Relaxed structures: P-3m1 MgBr2(0001) on P21/c HfO2(10-1)

8 cells of MgBr2(0001) on 3 of HfO2(10-1), with [1-100] along [101]; the film is strained by +1.4% and +1.2% in the plane and −0.3% along its normal. The learned potential PET-MAD placed the film on the substrate, for up to three pairs of terminations. DFT then relaxed up to 6 Å on each side of the interface, with the rest of the substrate held and the rest of the film rigid, and the same atoms of each slab alone.

The interface (48 Br, 60 Hf, 24 Mg and 120 O atoms), relaxed in r2SCAN+rVV10:
252
Lattice="0 6.7011 0 -15.5113 0 0 0 0 51.2" pbc="T T F"
O -10.751 5.865 6.897
O -5.58 5.865 6.897
O -0.41 5.865 6.897
Hf -10.513 0.942 7.834
Hf -5.342 0.942 7.834
Hf -0.172 0.942 7.834
O -11.565 2.889 7.804
O -6.394 2.889 7.804
O -1.224 2.889 7.804
O -14.281 2.549 8.018
O -9.11 2.549 8.018
O -3.94 2.549 8.018
Hf -15.421 4.399 8.212
Hf -10.25 4.399 8.212
Hf -5.08 4.399 8.212
O -14.543 6.367 8.856
O -9.373 6.367 8.856
O -4.202 6.367 8.856
O -12.014 0.722 9.064
O -6.844 0.722 9.064
O -1.673 0.722 9.064
Hf -12.768 2.687 9.503
Hf -7.597 2.687 9.503
Hf -2.427 2.687 9.503
O -11.66 4.677 9.707
O -6.49 4.677 9.707
O -1.319 4.677 9.707
O -14.179 4.205 10.045
O -9.009 4.205 10.045
O -3.838 4.205 10.045
Hf -13.133 6.146 10.257
Hf -7.963 6.146 10.257
Hf -2.792 6.146 10.257
O -13.798 1.393 10.785
O -8.628 1.393 10.785
O -3.457 1.393 10.785
O -11.219 2.514 10.978
O -6.049 2.514 10.978
O -0.878 2.514 10.978
Hf -10.558 4.398 11.621
Hf -5.387 4.398 11.621
Hf -0.217 4.398 11.621
O -11.582 6.389 11.774
O -6.411 6.389 11.774
O -1.241 6.389 11.774
O -14.257 5.922 12.043
O -9.086 5.922 12.043
O -3.916 5.922 12.043
Hf -15.302 1.22 12.149
Hf -10.132 1.22 12.149
Hf -4.961 1.22 12.149
O -14.664 3.136 12.813
O -9.493 3.136 12.813
O -4.323 3.136 12.813
O -12.078 4.235 12.976
O -6.908 4.235 12.976
O -1.737 4.235 12.976
Hf -12.712 6.173 13.61
Hf -7.542 6.173 13.61
Hf -2.371 6.173 13.61
O -11.675 1.446 13.751
O -6.504 1.446 13.751
O -1.334 1.446 13.751
O -14.178 0.967 14.013
O -9.007 0.967 14.013
O -3.837 0.967 14.013
Hf -13.14 2.941 14.153
Hf -7.97 2.941 14.153
Hf -2.799 2.941 14.153
O -13.774 4.879 14.788
O -8.604 4.879 14.788
O -3.433 4.879 14.788
O -11.189 5.977 14.95
O -6.018 5.977 14.95
O -0.848 5.977 14.95
Hf -10.555 1.214 15.585
Hf -5.385 1.214 15.585
Hf -0.214 1.214 15.585
O -11.592 3.188 15.725
O -6.422 3.188 15.725
O -1.252 3.188 15.725
O -14.26 2.709 15.988
O -9.089 2.709 15.988
O -3.919 2.709 15.988
Hf -15.297 4.683 16.128
Hf -10.127 4.683 16.128
Hf -4.956 4.683 16.128
O -14.664 6.621 16.762
O -9.493 6.621 16.762
O -4.323 6.621 16.762
O -12.078 1.018 16.925
O -6.908 1.018 16.925
O -1.737 1.018 16.925
Hf -12.712 2.956 17.559
Hf -7.542 2.956 17.559
Hf -2.371 2.956 17.559
O -11.675 4.93 17.7
O -6.504 4.93 17.7
O -1.334 4.93 17.7
O -14.178 4.452 17.962
O -9.007 4.452 17.962
O -3.837 4.452 17.962
Hf -13.14 6.426 18.102
Hf -7.97 6.426 18.102
Hf -2.799 6.426 18.102
O -13.774 1.662 18.737
O -8.604 1.662 18.737
O -3.433 1.662 18.737
O -11.189 2.761 18.899
O -6.018 2.761 18.899
O -0.848 2.761 18.899
Hf -10.555 4.698 19.534
Hf -5.385 4.698 19.534
Hf -0.214 4.698 19.534
O -11.592 6.673 19.674
O -6.422 6.673 19.674
O -1.252 6.673 19.674
O -14.26 6.194 19.936
O -9.089 6.194 19.936
O -3.919 6.194 19.936
Hf -15.297 1.467 20.077
Hf -10.127 1.467 20.077
Hf -4.956 1.467 20.077
O -14.664 3.404 20.711
O -9.493 3.404 20.711
O -4.323 3.404 20.711
O -12.078 4.503 20.874
O -6.908 4.503 20.874
O -1.737 4.503 20.874
Hf -12.72 6.423 21.539
Hf -7.549 6.425 21.536
Hf -2.379 6.421 21.54
O -11.674 1.718 21.64
O -6.501 1.717 21.646
O -1.33 1.712 21.646
O -14.167 1.248 21.916
O -3.826 1.248 21.913
O -8.994 1.25 21.91
Hf -13.142 3.243 22.054
Hf -7.969 3.243 22.053
Hf -2.799 3.238 22.056
O -13.803 5.128 22.703
O -8.632 5.13 22.692
O -3.467 5.123 22.696
O -0.882 6.25 22.918
O -11.212 6.258 22.9
O -6.057 6.26 22.916
Hf -10.543 1.501 23.431
Hf -5.381 1.494 23.444
Hf -0.204 1.49 23.444
O -11.584 3.436 23.626
O -6.418 3.437 23.632
O -1.251 3.426 23.639
O -14.242 2.971 23.966
O -9.068 2.975 23.958
O -3.902 2.964 23.964
Hf -15.345 4.959 24.188
Hf -10.17 4.966 24.165
Hf -5.006 4.96 24.174
O -14.557 0.222 24.602
O -9.379 0.233 24.585
O -4.206 0.215 24.577
O -11.912 1.276 24.872
O -6.725 1.294 24.92
O -1.571 1.269 24.892
Hf -12.823 3.256 25.443
Hf -2.498 3.235 25.456
Hf -7.661 3.272 25.452
O -11.68 5.108 25.637
O -6.521 5.132 25.645
O -1.348 5.078 25.662
Hf -13.086 0.007 25.885
Hf -7.942 0.022 25.891
O -14.131 4.769 25.877
O -8.973 4.777 25.861
O -3.807 4.753 25.87
Hf -2.767 6.692 25.874
O -13.397 1.828 26.732
O -3.099 1.782 26.731
O -8.279 1.862 26.737
Br -10.471 3.225 28.778
Br -6.358 3.273 28.849
Br -8.387 6.402 28.843
Br -12.364 6.51 28.896
Br -4.502 6.584 28.956
Br -0.703 6.683 29.014
Br -14.355 3.349 29.073
Br -2.55 3.395 29.124
Mg -8.424 2.113 30.075
Mg -12.347 2.156 30.322
Mg -4.521 2.148 30.399
Mg -10.401 5.358 30.368
Mg -6.427 5.42 30.434
Mg -14.305 5.484 30.539
Mg -0.677 2.201 30.557
Mg -2.6 5.536 30.585
Br -10.334 0.973 31.683
Br -6.548 1.013 31.762
Br -8.438 4.261 31.771
Br -14.196 1.028 31.935
Br -12.276 4.343 31.917
Br -2.643 1.066 31.993
Br -4.587 4.36 31.982
Br -0.676 4.434 32.091
Br -14.249 3.263 35.166
Br -10.371 3.263 35.166
Br -6.494 3.263 35.166
Br -2.616 3.263 35.166
Br -12.31 6.613 35.166
Br -8.432 6.613 35.166
Br -4.555 6.613 35.166
Br -0.677 6.613 35.166
Mg -12.31 2.146 36.648
Mg -8.432 2.146 36.648
Mg -4.555 2.146 36.648
Mg -0.677 2.146 36.648
Mg -14.249 5.497 36.648
Mg -10.371 5.497 36.648
Mg -6.493 5.497 36.648
Mg -2.616 5.497 36.648
Br -14.249 1.029 38.131
Br -10.372 1.029 38.131
Br -6.494 1.029 38.131
Br -2.616 1.029 38.131
Br -12.31 4.379 38.131
Br -8.433 4.379 38.131
Br -4.555 4.379 38.131
Br -0.677 4.379 38.131
Br -14.245 3.265 41.35
Br -10.367 3.265 41.35
Br -6.489 3.265 41.35
Br -2.612 3.265 41.35
Br -12.306 6.616 41.35
Br -8.428 6.616 41.35
Br -4.55 6.616 41.35
Br -0.673 6.616 41.35
Mg -12.309 2.15 42.83
Mg -8.432 2.15 42.83
Mg -4.554 2.15 42.83
Mg -0.676 2.15 42.83
Mg -14.248 5.501 42.83
Mg -10.37 5.501 42.83
Mg -6.493 5.501 42.83
Mg -2.615 5.501 42.83
Br -14.245 1.032 44.32
Br -10.367 1.032 44.32
Br -6.49 1.032 44.32
Br -2.612 1.032 44.32
Br -12.306 4.382 44.32
Br -8.428 4.382 44.32
Br -4.551 4.382 44.32
Br -0.673 4.382 44.32

The strained slab of P-3m1 MgBr2(0001) alone (48 Br and 24 Mg atoms), relaxed in r2SCAN+rVV10:
72
Lattice="0 6.7011 0 -15.5113 0 0 0 0 28.8" pbc="T T F"
Br -14.237 3.269 6.728
Br -10.361 3.268 6.725
Br -6.484 3.267 6.726
Br -2.605 3.269 6.726
Br -12.299 6.62 6.724
Br -8.421 6.618 6.727
Br -4.544 6.618 6.727
Br -0.664 6.619 6.727
Mg -12.3 2.153 8.214
Mg -8.425 2.154 8.213
Mg -4.546 2.154 8.213
Mg -0.668 2.154 8.214
Mg -14.239 5.504 8.214
Mg -10.363 5.503 8.213
Mg -6.485 5.503 8.215
Mg -2.606 5.504 8.215
Br -14.238 1.036 9.69
Br -10.36 1.034 9.693
Br -6.483 1.036 9.69
Br -2.606 1.036 9.692
Br -12.3 4.385 9.693
Br -8.422 4.385 9.694
Br -4.542 4.386 9.693
Br -0.664 4.386 9.693
Br -14.239 3.271 12.921
Br -10.361 3.271 12.921
Br -6.484 3.271 12.921
Br -2.606 3.271 12.921
Br -12.3 6.621 12.921
Br -8.422 6.621 12.921
Br -4.545 6.621 12.921
Br -0.667 6.621 12.921
Mg -12.3 2.154 14.403
Mg -8.422 2.154 14.403
Mg -4.545 2.154 14.403
Mg -0.667 2.154 14.403
Mg -14.239 5.505 14.403
Mg -10.361 5.505 14.403
Mg -6.483 5.505 14.403
Mg -2.606 5.505 14.403
Br -14.239 1.037 15.886
Br -10.362 1.037 15.886
Br -6.484 1.037 15.886
Br -2.606 1.037 15.886
Br -12.3 4.387 15.886
Br -8.423 4.387 15.886
Br -4.545 4.387 15.886
Br -0.667 4.387 15.886
Br -14.235 3.273 19.105
Br -10.357 3.273 19.105
Br -6.479 3.273 19.105
Br -2.602 3.273 19.105
Br -12.296 6.624 19.105
Br -8.418 6.624 19.105
Br -4.54 6.624 19.105
Br -0.663 6.624 19.105
Mg -12.299 2.158 20.585
Mg -8.422 2.158 20.585
Mg -4.544 2.158 20.585
Mg -0.666 2.158 20.585
Mg -14.238 5.509 20.585
Mg -10.361 5.509 20.585
Mg -6.483 5.509 20.585
Mg -2.605 5.509 20.585
Br -14.235 1.04 22.076
Br -10.357 1.04 22.076
Br -6.48 1.04 22.076
Br -2.602 1.04 22.076
Br -12.296 4.39 22.076
Br -8.418 4.39 22.076
Br -4.541 4.39 22.076
Br -0.663 4.39 22.076
